Relaxed structures from a DFT study of these cases:
- the reaction O-H* + MoF6 → O-MoF5* + HF at a full inhibitor layer of (dimethylamino)trimethylsilane (bound by SiMe3(NMe2) + H* → SiC3H9* + C2H7N; 2.8 per nm²), less one molecule per cell, on amorphous SiO2 with 4.1 OH per nm²
- the reaction MoF6 → MoF5* + F* at a full inhibitor layer of (dimethylamino)trimethylsilane (bound by SiMe3(NMe2) + H* → SiC3H9* + C2H7N; 2.8 per nm²), less one molecule per cell, on amorphous SiO2 with 4.1 OH per nm²
- MoF6 adsorbed on a full inhibitor layer of (dimethylamino)trimethylsilane (bound by SiMe3(NMe2) + H* → SiC3H9* + C2H7N; 2.8 per nm²), less one molecule per cell, on amorphous SiO2 with 4.1 OH per nm²
- the reaction O-[C3H9Si]* + MoF6 → O-MoF5* + [C3H9Si]F at a full inhibitor layer of (dimethylamino)trimethylsilane (bound by SiMe3(NMe2) + H* → SiC3H9* + C2H7N; 2.8 per nm²), less one molecule per cell, on amorphous SiO2 with 4.1 OH per nm²
- the reaction MoF6 → MoF5* + F* at a full inhibitor layer of (dimethylamino)trimethylsilane (bound by SiMe3(NMe2) + H* → SiC3H9* + C2H7N; 2.8 per nm²) on amorphous SiO2 with 4.1 OH per nm²
- the reaction O-[C3H9Si]* + MoF6 → O-MoF5* + [C3H9Si]F at a full inhibitor layer of (dimethylamino)trimethylsilane (bound by SiMe3(NMe2) + H* → SiC3H9* + C2H7N; 2.8 per nm²) on amorphous SiO2 with 4.1 OH per nm²
- MoF6 adsorbed on a full inhibitor layer of (dimethylamino)trimethylsilane (bound by SiMe3(NMe2) + H* → SiC3H9* + C2H7N; 2.8 per nm²) on amorphous SiO2 with 4.1 OH per nm²
- the reaction O-H* + MoF6 → O-MoF5* + HF at a full inhibitor layer of (dimethylamino)trimethylsilane (bound by SiMe3(NMe2) + H* → SiC3H9* + C2H7N; 2.8 per nm²) on amorphous SiO2 with 4.1 OH per nm²

They can include metastable forms and reference structures, such as a clean host or a free molecule. Learned potentials proposed many of the starting structures, and made any amorphous part.

A slab (C12F6H44MoO60Si33), relaxed in r2SCAN+rVV10 with the first 34 atoms held:
156
Lattice="12.0481 0 0 -0.1842 12.0409 0 0 0 30" pbc="T T F"
H 6.495 8.504 6
H 1.397 2.37 6.221
H 5.891 4.253 6.189
H 11.44 11.547 6.235
O 0.269 11.591 6.618
O 0.771 2.226 6.933
O 8.161 3.645 7.092
H 10.633 4.226 7.212
Si 6.606 3.958 7.436
Si 6.571 8.685 7.449
Si 0.771 0.764 7.654
O 7.192 10.182 7.744
H 2.94 4.14 7.884
Si 9.444 3.98 8.027
O 5.941 2.668 8.148
O 7.549 7.546 8.092
O 5.076 8.57 8.086
O 2.237 0.405 8.21
O 6.488 5.182 8.481
O 9.145 0.083 8.704
O 11.695 0.874 8.784
O 9.067 5.368 8.81
O 3.884 10.753 8.875
O 9.703 2.679 8.951
Si 7.654 6.183 8.968
Si 7.948 10.878 9.001
Si 3.326 0.06 9.346
Si 10.2 1.178 9.301
Si 4.285 9.267 9.312
O 8.806 9.659 9.647
O 2.968 8.441 9.835
O 6.863 11.426 10.101
O 5.329 9.28 10.562
O 2.308 11.819 10.685
Si 3.003 4.301 9.327
O 3.003 5.896 9.462
O 4.467 1.165 9.662
Si 5.35 2.521 9.654
O 4.37 3.749 9.986
O 1.794 3.592 10.141
O 7.302 6.454 10.517
Si 2.841 7.021 10.579
O 6.541 2.649 10.748
O 10.331 1.102 10.909
Si 9.211 9.498 11.219
O 1.397 6.772 11.285
O 10.68 10.049 11.54
O 11.745 3.259 11.561
O 4.135 7.03 11.577
O 9.039 3.197 11.74
Si 1.313 3.309 11.665
O 9.02 7.977 11.702
Si 7.109 11.491 11.718
Si 10.444 2.377 11.919
Si 7.691 7.083 11.941
Si 4.982 8.391 11.908
Si 7.594 2.48 11.959
Si 2.001 0.288 12.133
O 7.892 0.897 12.066
O 8.194 10.381 12.097
O 1.996 1.924 12.206
O 0.303 11.869 12.382
O 6.421 7.958 12.52
O 1.729 4.566 12.634
Si 1.174 6.1 12.758
O 5.903 11.239 12.772
O 4.018 9.251 12.865
Si 11.382 10.676 12.859
O 8.019 5.97 13.047
O 2.734 11.59 13.251
O 10.665 1.895 13.434
O 7.04 2.906 13.421
O 11.736 6.055 13.412
O 0.228 9.442 13.415
O 1.929 7.197 13.698
Si 3.374 10.263 13.947
O 10.329 11.361 13.912
Si 1.147 8.484 14.355
Si 5.915 11.36 14.415
Si 10.162 0.814 14.524
H 4.217 3.527 14.599
Si 8.348 6.183 14.633
H 1.448 2.108 14.687
O 6.031 0.887 14.781
O 8.603 1.178 14.811
Si 7.204 1.991 14.766
H 5.097 5.051 14.776
O 9.729 7.032 14.766
H 6.679 7.652 14.768
Si 11.256 6.538 14.914
O 2.344 9.425 14.87
O 4.525 10.742 14.954
O 7.124 10.593 15.135
H 0.99 11.359 15.216
C 4.523 4.293 15.316
O 7.119 6.996 15.319
O 8.649 4.818 15.402
O 0.113 7.821 15.405
C 1.277 2.434 15.717
H 0.728 3.376 15.672
H 7.96 4.204 15.715
H 3.614 4.773 15.691
O 10.888 1.008 15.938
O 11.457 5.374 15.995
O 6.942 2.943 16.05
H 2.258 2.623 16.156
H 9.397 8.832 16.255
C 0.972 11.513 16.294
H 9.968 10.495 16.371
Si 0.351 1.099 16.619
H 2.007 11.471 16.64
Si 5.521 3.582 16.714
H 0.423 10.679 16.739
C 9.279 9.766 16.802
Si 7.542 10.398 16.752
H 4.333 1.407 16.959
H 6.345 8.24 17.149
H 8.407 0.689 17.363
H 10.123 3.078 17.434
H 6.653 5.671 17.421
H 5.293 9.646 17.388
C 6.303 9.254 17.545
H 6.662 0.458 17.55
C 4.599 2.239 17.615
Si 11.306 5.267 17.65
F 2.151 8.304 17.707
C 7.451 12.02 17.666
H 9.582 9.599 17.839
H 1.373 3.971 17.929
H 9.048 4.385 17.911
C 6.071 4.889 17.912
H 3.676 2.654 18.032
H 1.643 5.712 18.016
H 9.693 7.109 18.015
H 11.344 7.73 18.009
C 10.043 3.965 18.064
C 0.965 4.906 18.313
C 10.717 6.897 18.333
H 5.2 5.368 18.369
C 0.202 1.317 18.459
H 5.184 1.848 18.45
H 6.478 9.206 18.624
H 6.673 4.458 18.716
F 3.183 10.492 18.656
H 7.586 11.817 18.733
H 11.902 2.294 18.784
H 11.572 0.56 18.861
H 1.186 1.144 18.908
H 10.119 3.656 19.11
F 0.711 9.877 19.179
H 0.964 4.855 19.405
H 10.725 6.869 19.426
Mo 2.329 9.038 19.371
F 3.928 8.172 19.573
F 1.469 7.601 20.113
F 2.517 9.777 21.037

A slab (C12F6H44MoO60Si33), relaxed in r2SCAN+rVV10 with the first 34 atoms held:
156
Lattice="12.0481 0 0 -0.1842 12.0409 0 0 0 30" pbc="T T F"
H 6.495 8.504 6
H 1.397 2.37 6.221
H 5.891 4.253 6.189
H 11.44 11.547 6.235
O 0.269 11.591 6.618
O 0.771 2.226 6.933
O 8.161 3.645 7.092
H 10.633 4.226 7.212
Si 6.606 3.958 7.436
Si 6.571 8.685 7.449
Si 0.771 0.764 7.654
O 7.192 10.182 7.744
H 2.94 4.14 7.884
Si 9.444 3.98 8.027
O 5.941 2.668 8.148
O 7.549 7.546 8.092
O 5.076 8.57 8.086
O 2.237 0.405 8.21
O 6.488 5.182 8.481
O 9.145 0.083 8.704
O 11.695 0.874 8.784
O 9.067 5.368 8.81
O 3.884 10.753 8.875
O 9.703 2.679 8.951
Si 7.654 6.183 8.968
Si 7.948 10.878 9.001
Si 3.326 0.06 9.346
Si 10.2 1.178 9.301
Si 4.285 9.267 9.312
O 8.806 9.659 9.647
O 2.968 8.441 9.835
O 6.863 11.426 10.101
O 5.329 9.28 10.562
O 2.308 11.819 10.685
Si 3.008 4.299 9.328
O 3.023 5.895 9.454
O 4.472 1.162 9.662
Si 5.356 2.518 9.657
O 4.371 3.741 9.99
O 1.793 3.603 10.149
O 7.297 6.456 10.515
Si 2.854 7.018 10.571
O 6.545 2.645 10.758
O 10.332 1.097 10.909
Si 9.209 9.49 11.216
O 1.411 6.77 11.271
O 10.681 10.042 11.516
O 11.746 3.252 11.575
O 4.142 7.029 11.575
Si 1.314 3.312 11.672
O 9.017 7.97 11.704
Si 7.107 11.481 11.718
O 9.045 3.181 11.764
Si 10.451 2.36 11.935
Si 7.683 7.08 11.942
Si 4.979 8.395 11.911
Si 7.597 2.469 11.973
Si 1.998 0.292 12.128
O 7.889 0.884 12.075
O 8.196 10.374 12.097
O 1.995 1.926 12.21
O 0.304 11.859 12.374
O 6.42 7.965 12.522
O 1.73 4.569 12.641
Si 1.182 6.108 12.743
Si 11.386 10.658 12.835
O 5.9 11.223 12.771
O 4.004 9.242 12.873
O 7.995 5.957 13.044
O 2.739 11.596 13.239
O 10.686 1.859 13.445
O 7.051 2.885 13.442
O 11.727 6.084 13.352
O 0.222 9.416 13.384
O 1.938 7.2 13.695
Si 3.359 10.268 13.944
O 10.334 11.321 13.902
Si 1.138 8.479 14.346
Si 5.911 11.336 14.414
Si 10.184 0.771 14.531
Si 8.328 6.167 14.63
H 4.134 3.105 14.748
O 9.719 6.999 14.745
O 6.056 0.86 14.794
O 8.631 1.155 14.824
Si 7.23 1.964 14.781
H 4.852 4.721 14.767
H 6.68 7.656 14.755
H 1.874 1.018 14.917
Si 11.25 6.52 14.868
O 2.297 9.47 14.871
O 4.511 10.741 14.952
O 7.108 10.549 15.132
O 7.109 6.999 15.314
C 4.39 3.951 15.391
O 8.619 4.808 15.412
O 0.099 7.8 15.381
H 1.282 2.546 15.562
H 7.932 4.198 15.735
C 1.618 1.543 15.839
H 3.454 4.36 15.782
O 10.923 0.912 15.944
O 11.485 5.318 15.897
H 0.053 10.358 15.938
O 6.966 2.901 16.077
H 9.84 9.968 16.194
H 2.539 1.638 16.415
H 9.049 8.429 16.491
Si 0.288 0.639 16.773
Si 5.526 3.453 16.777
C 9.112 9.46 16.828
Si 7.48 10.318 16.755
C 0.382 10.848 16.852
H 1.436 10.612 16.999
H 5.954 8.373 17.066
H 8.681 0.48 17.35
H 4.627 1.179 17.276
H 6.427 5.714 17.264
H 10.239 2.979 17.368
H 6.924 0.535 17.526
H 1.513 3.805 17.524
C 6.105 9.341 17.545
H 5.166 9.899 17.506
Si 11.46 5.145 17.551
H 11.858 10.411 17.671
C 7.62 11.946 17.654
C 4.804 2.1 17.835
C 5.997 4.896 17.844
H 1.825 5.525 17.752
H 9.197 4.304 17.873
F 2.053 8.156 17.885
H 9.494 9.466 17.852
C 10.188 3.866 18.001
C 1.16 4.703 18.034
H 11.559 7.599 17.98
H 3.848 2.433 18.249
H 9.922 6.976 18.182
H 5.11 5.284 18.353
C 10.977 6.755 18.357
C 0.134 1.21 18.537
H 6.714 4.598 18.614
H 6.346 9.158 18.596
H 5.459 1.867 18.677
H 0.169 2.287 18.676
H 7.714 11.734 18.724
H 11.254 0.837 18.979
H 10.287 3.553 19.043
F 3.106 10.228 18.997
H 0.963 0.769 19.099
H 1.26 4.546 19.111
H 11.125 6.692 19.439
F 4.084 7.828 19.433
Mo 2.449 8.63 19.607
F 0.795 9.385 19.816
F 1.758 7.05 20.227
F 2.899 9.123 21.313

A slab (C12F6H44MoO60Si33), relaxed in r2SCAN+rVV10 with the first 34 atoms held:
156
Lattice="12.0481 0 0 -0.1842 12.0409 0 0 0 30" pbc="T T F"
H 6.495 8.504 6
H 1.397 2.37 6.221
H 5.891 4.253 6.189
H 11.44 11.547 6.235
O 0.269 11.591 6.618
O 0.771 2.226 6.933
O 8.161 3.645 7.092
H 10.633 4.226 7.212
Si 6.606 3.958 7.436
Si 6.571 8.685 7.449
Si 0.771 0.764 7.654
O 7.192 10.182 7.744
H 2.94 4.14 7.884
Si 9.444 3.98 8.027
O 5.941 2.668 8.148
O 7.549 7.546 8.092
O 5.076 8.57 8.086
O 2.237 0.405 8.21
O 6.488 5.182 8.481
O 9.145 0.083 8.704
O 11.695 0.874 8.784
O 9.067 5.368 8.81
O 3.884 10.753 8.875
O 9.703 2.679 8.951
Si 7.654 6.183 8.968
Si 7.948 10.878 9.001
Si 3.326 0.06 9.346
Si 10.2 1.178 9.301
Si 4.285 9.267 9.312
O 8.806 9.659 9.647
O 2.968 8.441 9.835
O 6.863 11.426 10.101
O 5.329 9.28 10.562
O 2.308 11.819 10.685
Si 3.007 4.298 9.329
O 3.021 5.894 9.454
O 4.472 1.162 9.663
Si 5.357 2.518 9.658
O 4.372 3.742 9.99
O 1.794 3.601 10.151
O 7.295 6.459 10.514
Si 2.854 7.018 10.571
O 6.545 2.645 10.761
O 10.333 1.098 10.909
Si 9.209 9.489 11.215
O 1.412 6.77 11.274
O 10.682 10.041 11.512
O 11.747 3.252 11.579
O 4.143 7.029 11.574
Si 1.315 3.312 11.675
O 9.018 7.97 11.704
Si 7.108 11.48 11.718
O 9.046 3.178 11.769
Si 10.452 2.358 11.937
Si 7.684 7.08 11.94
Si 4.98 8.394 11.912
Si 7.597 2.467 11.976
Si 1.999 0.293 12.128
O 7.892 0.882 12.075
O 8.195 10.372 12.097
O 1.994 1.925 12.214
O 0.305 11.857 12.375
O 6.42 7.963 12.524
O 1.733 4.569 12.643
Si 1.186 6.107 12.747
Si 11.389 10.654 12.831
O 5.901 11.224 12.772
O 4.004 9.239 12.876
O 8.001 5.953 13.036
O 2.742 11.595 13.238
O 10.69 1.853 13.444
O 7.052 2.877 13.448
O 11.732 6.084 13.356
O 0.226 9.411 13.375
O 1.941 7.199 13.699
Si 3.359 10.268 13.945
O 10.336 11.31 13.901
Si 1.139 8.48 14.344
Si 5.913 11.332 14.415
Si 10.191 0.761 14.529
Si 8.339 6.147 14.622
O 9.721 6.994 14.746
O 6.064 0.853 14.807
O 8.638 1.143 14.824
Si 7.238 1.956 14.787
H 4.132 3.167 14.814
H 4.889 4.766 14.828
H 6.662 7.599 14.761
Si 11.254 6.521 14.871
O 2.293 9.476 14.873
H 1.95 0.918 15.002
O 4.512 10.739 14.952
O 7.107 10.536 15.131
O 7.109 6.954 15.319
O 8.651 4.78 15.383
O 0.1 7.806 15.381
C 4.422 4.003 15.456
H 1.35 2.469 15.583
H 7.968 4.175 15.725
O 10.936 0.9 15.939
C 1.654 1.467 15.897
H 3.505 4.431 15.872
O 11.499 5.325 15.905
H 0.016 10.304 15.998
O 6.99 2.895 16.085
H 9.805 9.83 16.148
H 2.546 1.561 16.52
H 8.972 8.347 16.584
Si 0.276 0.604 16.799
Si 5.573 3.467 16.814
C 9.08 9.398 16.84
Si 7.468 10.294 16.754
C 0.341 10.807 16.907
H 5.946 8.35 17.066
H 1.392 10.561 17.069
H 8.694 0.442 17.347
H 4.648 1.205 17.297
H 6.524 5.706 17.316
H 10.228 3 17.386
H 5.134 9.879 17.449
H 6.94 0.516 17.532
H 1.517 3.764 17.494
C 6.074 9.329 17.53
Si 11.491 5.144 17.556
H 1.863 5.475 17.744
H 11.803 10.39 17.728
C 7.629 11.918 17.656
H 9.493 9.467 17.849
C 4.843 2.117 17.867
H 9.21 4.353 17.868
C 6.094 4.885 17.893
F 2.21 8.089 17.926
C 10.19 3.894 18.01
C 1.185 4.661 18.019
H 11.659 7.591 17.997
H 10.009 7.012 18.221
H 3.895 2.461 18.291
H 5.225 5.279 18.428
C 11.06 6.761 18.378
C 0.086 1.201 18.55
H 6.822 4.562 18.64
H 6.286 9.171 18.591
H 5.502 1.866 18.701
H 0.147 2.279 18.673
H 7.725 11.704 18.725
H 11.183 0.862 18.968
H 0.885 0.748 19.147
H 10.273 3.589 19.056
H 1.29 4.488 19.092
F 3.197 10.162 19.109
H 11.221 6.687 19.458
F 4.175 7.773 19.57
Mo 2.524 8.553 19.667
F 0.859 9.302 19.806
F 1.816 6.963 20.239
F 2.878 9.028 21.4

A slab (C12H44O60Si33), relaxed in r2SCAN+rVV10 with the first 34 atoms held:
149
Lattice="12.0481 0 0 -0.1842 12.0409 0 0 0 27.5" pbc="T T F"
H 6.495 8.504 6
H 1.397 2.37 6.221
H 5.891 4.253 6.189
H 11.44 11.547 6.235
O 0.269 11.591 6.618
O 0.771 2.226 6.933
O 8.161 3.645 7.092
H 10.633 4.226 7.212
Si 6.606 3.958 7.436
Si 6.571 8.685 7.449
Si 0.771 0.764 7.654
O 7.192 10.182 7.743
H 2.94 4.14 7.884
Si 9.444 3.98 8.027
O 5.941 2.668 8.148
O 7.549 7.546 8.092
O 5.076 8.57 8.086
O 2.237 0.405 8.21
O 6.488 5.182 8.481
O 9.145 0.083 8.704
O 11.695 0.874 8.784
O 9.067 5.368 8.81
O 3.884 10.753 8.875
O 9.703 2.679 8.951
Si 7.654 6.183 8.968
Si 7.948 10.878 9
Si 3.326 0.06 9.347
Si 10.2 1.178 9.301
Si 4.285 9.267 9.312
O 8.806 9.659 9.647
O 2.968 8.441 9.835
O 6.863 11.426 10.101
O 5.329 9.28 10.562
O 2.308 11.819 10.685
Si 3.008 4.298 9.328
O 3.024 5.894 9.455
O 4.472 1.161 9.663
Si 5.357 2.517 9.658
O 4.372 3.741 9.99
O 1.793 3.603 10.15
O 7.295 6.457 10.514
Si 2.855 7.018 10.571
O 6.545 2.645 10.761
O 10.334 1.097 10.91
Si 9.209 9.49 11.215
O 1.411 6.772 11.272
O 10.68 10.044 11.51
O 11.747 3.25 11.581
O 4.142 7.03 11.576
Si 1.315 3.312 11.674
O 9.018 7.97 11.703
Si 7.107 11.48 11.719
O 9.048 3.177 11.768
Si 10.453 2.356 11.94
Si 7.684 7.08 11.94
Si 4.98 8.395 11.912
Si 7.599 2.467 11.974
Si 1.998 0.294 12.127
O 7.892 0.882 12.075
O 8.193 10.371 12.097
O 1.996 1.926 12.211
O 0.305 11.859 12.374
O 6.42 7.963 12.524
O 1.733 4.57 12.642
Si 1.185 6.108 12.744
Si 11.388 10.656 12.83
O 5.9 11.225 12.772
O 4.005 9.241 12.877
O 8.002 5.956 13.039
O 2.741 11.598 13.236
O 10.688 1.851 13.448
O 7.056 2.879 13.446
O 11.732 6.086 13.355
O 0.224 9.411 13.371
O 1.942 7.203 13.693
Si 3.358 10.271 13.944
O 10.335 11.311 13.899
Si 1.139 8.482 14.339
Si 5.909 11.336 14.416
Si 10.19 0.759 14.533
Si 8.339 6.16 14.624
O 9.725 7.002 14.746
O 6.06 0.859 14.803
O 8.637 1.144 14.829
Si 7.238 1.958 14.785
H 4.138 3.176 14.776
H 4.918 4.763 14.769
H 6.677 7.633 14.752
H 1.868 0.95 14.937
Si 11.256 6.525 14.87
O 2.289 9.479 14.87
O 4.507 10.746 14.952
O 7.099 10.539 15.136
O 7.114 6.982 15.312
C 4.434 4.018 15.407
O 8.642 4.8 15.399
O 0.104 7.807 15.38
H 1.329 2.493 15.592
H 7.96 4.184 15.723
H 3.52 4.467 15.806
O 10.933 0.886 15.946
C 1.634 1.478 15.862
O 11.499 5.328 15.903
O 6.987 2.9 16.079
H 0.053 10.289 16.052
H 9.822 9.986 16.221
H 2.561 1.541 16.435
H 9.046 8.434 16.485
Si 0.282 0.613 16.799
Si 5.565 3.488 16.784
C 9.093 9.46 16.84
Si 7.452 10.299 16.762
H 5.96 8.331 17.036
C 0.361 10.82 16.95
H 1.409 10.579 17.142
H 4.628 1.234 17.275
H 6.528 5.721 17.286
H 8.624 0.471 17.366
H 10.237 2.996 17.363
H 6.867 0.505 17.536
H 1.547 3.836 17.503
C 6.084 9.295 17.531
H 5.131 9.826 17.493
Si 11.475 5.153 17.556
C 7.569 11.926 17.666
C 4.81 2.151 17.838
H 1.831 5.552 17.801
H 11.813 10.421 17.773
H 9.205 4.332 17.856
C 6.08 4.909 17.861
H 9.467 9.455 17.867
C 10.189 3.883 17.996
C 1.175 4.71 18.041
H 11.644 7.592 18.05
H 3.852 2.5 18.236
H 9.975 7.027 18.155
H 5.205 5.315 18.378
C 11.011 6.762 18.372
C 0.111 1.244 18.541
H 0.173 2.324 18.642
H 6.792 4.584 18.622
H 6.318 9.099 18.581
H 5.451 1.91 18.689
H 7.661 11.715 18.736
H 11.212 0.915 18.977
H 10.273 3.568 19.039
H 0.916 0.804 19.137
H 1.267 4.513 19.112
H 11.103 6.666 19.458

A slab (C12F6H44MoO60Si33), relaxed in r2SCAN+rVV10 with the first 34 atoms held:
156
Lattice="12.0481 0 0 -0.1842 12.0409 0 0 0 30" pbc="T T F"
H 6.495 8.504 6
H 1.397 2.37 6.221
H 5.891 4.253 6.189
H 11.44 11.547 6.235
O 0.269 11.591 6.618
O 0.771 2.226 6.933
O 8.161 3.645 7.092
H 10.633 4.226 7.212
Si 6.606 3.958 7.436
Si 6.571 8.685 7.449
Si 0.771 0.764 7.654
O 7.192 10.182 7.744
H 2.94 4.14 7.884
Si 9.444 3.98 8.027
O 5.941 2.668 8.148
O 7.549 7.546 8.092
O 5.076 8.57 8.086
O 2.237 0.405 8.21
O 6.488 5.182 8.481
O 9.145 0.083 8.704
O 11.695 0.874 8.784
O 9.067 5.368 8.81
O 3.884 10.753 8.875
O 9.703 2.679 8.951
Si 7.654 6.183 8.968
Si 7.948 10.878 9.001
Si 3.326 0.06 9.346
Si 10.2 1.178 9.301
Si 4.285 9.267 9.312
O 8.806 9.659 9.647
O 2.968 8.441 9.835
O 6.863 11.426 10.101
O 5.329 9.28 10.562
O 2.308 11.819 10.685
Si 3.003 4.312 9.328
O 3.013 5.907 9.468
Si 5.347 2.519 9.648
O 4.466 1.164 9.657
O 4.365 3.745 9.986
O 1.778 3.638 10.143
O 7.353 6.438 10.558
Si 2.835 7.028 10.585
O 6.558 2.64 10.711
O 10.348 1.11 10.906
Si 9.211 9.488 11.214
O 1.397 6.797 11.306
O 10.687 10.059 11.442
O 11.754 3.294 11.588
O 4.119 7.047 11.595
O 9.052 3.188 11.691
Si 1.322 3.359 11.676
Si 7.118 11.483 11.708
O 9.007 7.978 11.773
Si 10.461 2.386 11.92
Si 7.609 2.476 11.923
Si 4.942 8.424 11.913
Si 7.676 7.081 12.007
Si 2.012 0.347 12.118
O 7.89 0.89 12.065
O 8.208 10.379 12.089
O 2.026 1.979 12.191
O 0.297 11.957 12.325
O 6.376 7.95 12.546
O 1.757 4.612 12.644
Si 11.393 10.729 12.738
O 5.901 11.173 12.722
Si 1.218 6.15 12.797
O 3.957 9.294 12.84
O 7.906 6.027 13.227
O 0.323 9.522 13.202
O 2.76 11.691 13.248
O 10.695 1.865 13.419
O 7.042 2.947 13.354
O 11.81 6.074 13.512
O 1.942 7.299 13.711
O 10.292 11.333 13.784
Si 3.383 10.351 13.93
H 4.279 3.003 13.96
H 5.944 7.396 14.157
Si 1.151 8.632 14.262
O 9.391 4.191 14.378
H 4.756 4.659 14.375
Si 5.956 11.35 14.362
Si 10.142 0.762 14.466
O 6.068 0.886 14.615
Si 8.717 5.642 14.567
Si 7.198 2.035 14.706
O 8.618 1.246 14.789
C 4.269 3.756 14.752
O 9.803 6.786 14.899
O 2.283 9.605 14.854
O 4.57 10.745 14.925
H 1.358 2.098 14.996
H 3.224 4.002 14.95
Si 11.411 6.641 15.01
F 5.574 7.077 14.958
O 7.197 10.64 15.07
H 9.851 3.846 15.154
O 0.018 8.107 15.28
H 0.439 3.367 15.822
O 10.889 0.798 15.868
C 1.052 2.475 15.978
O 6.738 2.928 15.961
O 7.877 5.559 16.03
H 9.447 8.82 16.011
H 3.831 1.019 16.178
O 11.929 5.735 16.23
H 2.939 6.176 16.172
H 1.401 11.318 16.174
Si 5.098 3.166 16.313
H 10.079 10.446 16.268
H 1.958 2.781 16.497
H 2.45 7.816 16.599
C 9.369 9.706 16.636
Si 7.651 10.386 16.67
H 6.344 8.287 16.845
Si 0.107 1.146 16.874
C 4.324 1.59 16.964
C 2.494 6.787 16.958
F 9.767 4.208 17.077
C 0.937 11.65 17.103
H 8.693 0.582 17.342
H 5.205 5.446 17.334
H 5.054 0.931 17.434
C 6.415 9.216 17.414
H 5.418 9.663 17.429
H 0.316 10.831 17.476
H 6.947 0.527 17.554
C 4.861 4.454 17.625
Si 0.829 6.204 17.557
F 9.44 6.888 17.581
H 9.671 9.427 17.649
C 7.678 11.981 17.636
H 3.581 1.833 17.729
H 3.78 4.523 17.773
Mo 8.445 5.349 17.77
H 3.189 6.789 17.801
H 1.74 11.813 17.825
H 11.803 8.424 17.879
H 1.438 3.872 18.246
F 7.574 3.842 18.332
H 10.752 2.483 18.436
H 6.69 8.967 18.441
C 11.419 1.623 18.511
F 7.105 6.319 18.55
C 0.069 7.602 18.523
H 5.3 4.183 18.584
C 0.959 4.742 18.691
H 7.806 11.734 18.695
H 10.839 0.779 18.894
H -0.031 4.443 19.039
H 11.267 7.288 19.127
H 0.143 1.854 19.248
H 0.839 7.986 19.199
F 9.431 5.225 19.339
H 1.542 5.034 19.569

A slab (C12F5H43MoO60Si33), relaxed in r2SCAN+rVV10 with the first 34 atoms held:
154
Lattice="12.0481 0 0 -0.1842 12.0409 0 0 0 30" pbc="T T F"
H 6.495 8.504 6
H 1.397 2.37 6.221
H 5.891 4.253 6.189
H 11.44 11.547 6.235
O 0.269 11.591 6.618
O 0.771 2.226 6.933
O 8.161 3.645 7.092
H 10.633 4.226 7.212
Si 6.606 3.958 7.436
Si 6.571 8.685 7.449
Si 0.771 0.764 7.654
O 7.192 10.182 7.744
H 2.94 4.14 7.884
Si 9.444 3.98 8.027
O 5.941 2.668 8.148
O 7.549 7.546 8.092
O 5.076 8.57 8.086
O 2.237 0.405 8.21
O 6.488 5.182 8.481
O 9.145 0.083 8.704
O 11.695 0.874 8.784
O 9.067 5.368 8.81
O 3.884 10.753 8.875
O 9.703 2.679 8.951
Si 7.654 6.183 8.968
Si 7.948 10.878 9.001
Si 3.326 0.06 9.346
Si 10.2 1.178 9.301
Si 4.285 9.267 9.312
O 8.806 9.659 9.647
O 2.968 8.441 9.835
O 6.863 11.426 10.101
O 5.329 9.28 10.562
O 2.308 11.819 10.685
Si 3.003 4.312 9.328
O 3.009 5.906 9.473
Si 5.347 2.519 9.648
O 4.465 1.165 9.659
O 4.365 3.745 9.987
O 1.78 3.634 10.146
O 7.363 6.433 10.557
Si 2.843 7.031 10.59
O 6.556 2.639 10.715
O 10.347 1.109 10.907
Si 9.212 9.483 11.215
O 1.403 6.799 11.313
O 10.69 10.055 11.443
O 11.755 3.291 11.593
O 4.126 7.045 11.598
O 9.052 3.187 11.693
Si 1.323 3.355 11.677
Si 7.121 11.482 11.704
O 9.015 7.975 11.774
Si 10.46 2.384 11.92
Si 7.608 2.477 11.925
Si 4.963 8.417 11.921
Si 7.668 7.09 12.008
Si 2.013 0.344 12.118
O 7.887 0.891 12.072
O 8.217 10.387 12.088
O 2.027 1.976 12.197
O 0.299 11.953 12.329
O 6.397 7.972 12.524
O 1.758 4.608 12.648
Si 11.393 10.725 12.738
O 5.893 11.173 12.704
Si 1.223 6.147 12.798
O 3.956 9.284 12.838
O 7.913 6.019 13.218
O 0.323 9.518 13.209
O 2.761 11.686 13.25
O 10.69 1.864 13.421
O 7.045 2.949 13.36
O 11.814 6.069 13.517
O 1.945 7.289 13.725
O 10.294 11.33 13.787
Si 3.387 10.342 13.923
H 4.282 3.054 13.95
Si 1.154 8.628 14.265
Si 5.956 11.345 14.339
O 9.387 4.185 14.385
H 4.782 4.685 14.404
Si 10.141 0.759 14.466
O 6.066 0.879 14.6
Si 8.719 5.641 14.553
Si 7.197 2.026 14.705
O 8.617 1.241 14.803
C 4.275 3.784 14.763
O 9.806 6.777 14.911
O 2.29 9.598 14.858
O 4.578 10.735 14.918
H 1.367 2.108 15.017
H 3.231 4.041 14.955
Si 11.415 6.636 15.012
O 7.211 10.642 15.031
H 9.865 3.852 15.154
O 0.025 8.099 15.288
H 0.423 3.366 15.831
O 10.889 0.796 15.868
C 1.045 2.482 15.995
O 6.722 2.906 15.968
O 7.854 5.566 16.014
H 9.509 8.837 15.963
H 3.758 1.026 16.075
O 11.926 5.729 16.236
H 2.925 6.103 16.219
H 1.398 11.316 16.19
Si 5.081 3.127 16.311
H 10.075 10.48 16.264
H 1.94 2.801 16.525
H 2.467 7.764 16.607
H 6.427 8.17 16.626
C 9.387 9.706 16.604
Si 7.647 10.324 16.617
Si 0.099 1.145 16.88
C 4.282 1.533 16.884
C 2.492 6.743 16.989
F 9.759 4.241 17.077
C 0.928 11.649 17.115
C 6.427 9.069 17.25
H 5.413 9.475 17.239
H 5.005 0.826 17.29
H 8.589 0.515 17.381
H 5.171 5.359 17.455
H 0.301 10.832 17.484
H 6.848 0.381 17.605
Si 0.809 6.193 17.573
F 9.38 6.917 17.586
H 9.679 9.42 17.617
H 3.563 1.745 17.68
C 4.827 4.351 17.682
C 7.602 11.87 17.658
H 3.745 4.41 17.827
Mo 8.417 5.356 17.759
H 3.178 6.746 17.84
H 1.726 11.81 17.845
H 11.822 8.434 17.866
F 7.567 3.836 18.315
H 1.381 3.859 18.287
H 6.661 8.766 18.272
H 10.731 2.48 18.429
C 11.394 1.619 18.511
F 7.049 6.291 18.537
C 0.054 7.607 18.518
H 5.263 4.031 18.628
C 0.91 4.739 18.721
H 7.752 11.589 18.705
H 10.806 0.775 18.883
H 11.962 4.456 19.064
H 11.229 7.308 19.098
H 0.811 7.975 19.217
H 0.107 1.846 19.261
F 9.392 5.249 19.337
H 1.49 5.032 19.601
